Relaxed crystal structures

IrNb15N20 (Cm), relaxed in r2SCAN:
{"group": "Cm", "cell": {"a": 13.71, "b": 8.59, "c": 9.688, "beta": 134.88}, "sites": [["Ir", "2a", 0, 0, 0], ["Nb", "2a", 0.0965, 0, 0.3775], ["Nb", "2a", 0.2725, 0, 0.1589], ["Nb", "2a", 0.3934, 0, 0.5708], ["Nb", "2a", 0.4939, 0, 0.9934], ["Nb", "2a", 0.5962, 0, 0.3804], ["Nb", "2a", 0.7757, 0, 0.1698], ["Nb", "2a", 0.8815, 0, 0.5591], ["Nb", "4b", 0.0976, 0.2517, 0.878], ["Nb", "4b", 0.2767, 0.2486, 0.6666], ["Nb", "4b", 0.3834, 0.2433, 0.06], ["Nb", "4b", 0.4938, 0.2528, 0.4912], ["N", "2a", 0.0766, 0, 0.8702], ["N", "2a", 0.1987, 0, 0.2894], ["N", "2a", 0.2942, 0, 0.6781], ["N", "2a", 0.3855, 0, 0.0775], ["N", "2a", 0.4828, 0, 0.4614], ["N", "2a", 0.5816, 0, 0.8691], ["N", "2a", 0.6875, 0, 0.2757], ["N", "2a", 0.8038, 0, 0.6916], ["N", "2a", 0.8935, 0, 0.0877], ["N", "2a", 0.9881, 0, 0.4668], ["N", "4b", 0.0801, 0.2498, 0.3649], ["N", "4b", 0.1891, 0.2487, 0.7754], ["N", "4b", 0.2958, 0.2518, 0.1824], ["N", "4b", 0.3883, 0.2502, 0.5823], ["N", "4b", 0.4846, 0.2528, 0.9623]]}

BaNb15N20 (Cm), relaxed in r2SCAN:
{"group": "Cm", "cell": {"a": 14.205, "b": 8.567, "c": 9.939, "beta": 134.02}, "sites": [["Ba", "2a", 0, 0, 0], ["Nb", "2a", 0.157, 0, 0.8918], ["Nb", "2a", 0.2281, 0, 0.6521], ["Nb", "2a", 0.3267, 0, 0.4656], ["Nb", "2a", 0.4961, 0, 0.0207], ["Nb", "2a", 0.6084, 0, 0.8549], ["Nb", "2a", 0.6862, 0, 0.6081], ["Nb", "2a", 0.8176, 0, 0.4575], ["Nb", "4b", 0.0121, 0.2485, 0.576], ["Nb", "4b", 0.092, 0.2357, 0.3478], ["Nb", "4b", 0.2355, 0.2502, 0.1528], ["Nb", "4b", 0.3131, 0.2562, 0.9623], ["N", "2a", 0.0233, 0, 0.5856], ["N", "2a", 0.1275, 0, 0.3591], ["N", "2a", 0.2441, 0, 0.1783], ["N", "2a", 0.3207, 0, 0.9508], ["N", "2a", 0.4099, 0, 0.7439], ["N", "2a", 0.5157, 0, 0.5607], ["N", "2a", 0.6118, 0, 0.3488], ["N", "2a", 0.7016, 0, 0.145], ["N", "2a", 0.7848, 0, 0.9182], ["N", "2a", 0.8534, 0, 0.6723], ["N", "4b", 0.0273, 0.2755, 0.0935], ["N", "4b", 0.108, 0.2457, 0.8529], ["N", "4b", 0.1983, 0.2496, 0.6465], ["N", "4b", 0.3089, 0.2499, 0.434], ["N", "4b", 0.4188, 0.2666, 0.2611]]}

MgNb15N20 (Cm), no spin, relaxed in r2SCAN:
{"group": "Cm", "cell": {"a": 13.784, "b": 8.482, "c": 9.784, "beta": 134.9}, "sites": [["Mg", "2a", 0.0062, 0, 0.0504], ["Nb", "2a", 0.0944, 0, 0.8461], ["Nb", "2a", 0.2216, 0, 0.6527], ["Nb", "2a", 0.3189, 0, 0.4628], ["Nb", "2a", 0.5013, 0, 0.0314], ["Nb", "2a", 0.6067, 0, 0.8559], ["Nb", "2a", 0.7254, 0, 0.6505], ["Nb", "2a", 0.8224, 0, 0.4725], ["Nb", "4b", -0.0002, 0.252, 0.5299], ["Nb", "4b", 0.1043, 0.2488, 0.3563], ["Nb", "4b", 0.2103, 0.2489, 0.1446], ["Nb", "4b", 0.3251, 0.2453, 0.9725], ["N", "2a", 0.0221, 0, 0.5645], ["N", "2a", 0.1156, 0, 0.3529], ["N", "2a", 0.2079, 0, 0.1555], ["N", "2a", 0.3063, 0, 0.9474], ["N", "2a", 0.4115, 0, 0.7493], ["N", "2a", 0.519, 0, 0.5603], ["N", "2a", 0.6129, 0, 0.3438], ["N", "2a", 0.7114, 0, 0.1564], ["N", "2a", 0.8023, 0, 0.9381], ["N", "2a", 0.9138, 0, 0.7602], ["N", "4b", 0.0196, 0.2488, 0.0663], ["N", "4b", 0.1129, 0.2507, 0.8449], ["N", "4b", 0.2099, 0.25, 0.659], ["N", "4b", 0.3036, 0.2508, 0.4426], ["N", "4b", 0.4095, 0.2485, 0.25]]}

PbNb15N20 (Cm), relaxed in r2SCAN:
{"group": "Cm", "cell": {"a": 13.957, "b": 8.602, "c": 9.812, "beta": 134.35}, "sites": [["Pb", "2a", 0, 0, 0], ["Nb", "2a", 0.1462, 0, 0.8732], ["Nb", "2a", 0.2264, 0, 0.6446], ["Nb", "2a", 0.3244, 0, 0.4533], ["Nb", "2a", 0.5002, 0, 0.0207], ["Nb", "2a", 0.6091, 0, 0.8471], ["Nb", "2a", 0.6985, 0, 0.612], ["Nb", "2a", 0.821, 0, 0.4472], ["Nb", "4b", 0.0026, 0.2475, 0.5307], ["Nb", "4b", 0.1104, 0.2403, 0.3499], ["Nb", "4b", 0.2293, 0.2513, 0.143], ["Nb", "4b", 0.3191, 0.2535, 0.9619], ["N", "2a", 0.0245, 0, 0.5652], ["N", "2a", 0.122, 0, 0.3436], ["N", "2a", 0.236, 0, 0.1619], ["N", "2a", 0.321, 0, 0.9474], ["N", "2a", 0.4133, 0, 0.7391], ["N", "2a", 0.5171, 0, 0.5474], ["N", "2a", 0.6157, 0, 0.3369], ["N", "2a", 0.7084, 0, 0.1403], ["N", "2a", 0.7936, 0, 0.9161], ["N", "2a", 0.8738, 0, 0.6851], ["N", "4b", 0.0314, 0.2651, 0.0745], ["N", "4b", 0.1131, 0.2492, 0.8352], ["N", "4b", 0.2081, 0.25, 0.647], ["N", "4b", 0.306, 0.2486, 0.43], ["N", "4b", 0.4211, 0.259, 0.2504]]}

Nb15VN20 (Cm), relaxed in LDA:
{"group": "Cm", "cell": {"a": 13.525, "b": 8.445, "c": 9.567, "beta": 134.98}, "sites": [["Nb", "2a", 0, 0, 0], ["Nb", "2a", 0.1036, 0, 0.3899], ["Nb", "2a", 0.2152, 0, 0.8214], ["Nb", "2a", 0.3207, 0, 0.2134], ["Nb", "2a", 0.5001, 0, 0.0031], ["Nb", "2a", 0.714, 0, 0.818], ["Nb", "2a", 0.819, 0, 0.2092], ["Nb", "4b", 0.0013, 0.2503, 0.4991], ["Nb", "4b", 0.102, 0.2502, 0.8877], ["Nb", "4b", 0.2123, 0.2528, 0.3196], ["Nb", "4b", 0.317, 0.2537, 0.7073], ["V", "2a", 0.5973, 0, 0.379], ["N", "2a", 0.016, 0, 0.5134], ["N", "2a", 0.1088, 0, 0.911], ["N", "2a", 0.2098, 0, 0.2991], ["N", "2a", 0.3023, 0, 0.6983], ["N", "2a", 0.412, 0, 0.1101], ["N", "2a", 0.5192, 0, 0.5081], ["N", "2a", 0.6078, 0, 0.9106], ["N", "2a", 0.7075, 0, 0.3024], ["N", "2a", 0.7982, 0, 0.6911], ["N", "2a", 0.9089, 0, 0.1046], ["N", "4b", 0.0143, 0.2504, 0.0112], ["N", "4b", 0.1065, 0.2556, 0.4074], ["N", "4b", 0.2108, 0.2498, 0.8006], ["N", "4b", 0.3017, 0.2502, 0.1973], ["N", "4b", 0.4085, 0.2497, 0.6028]]}
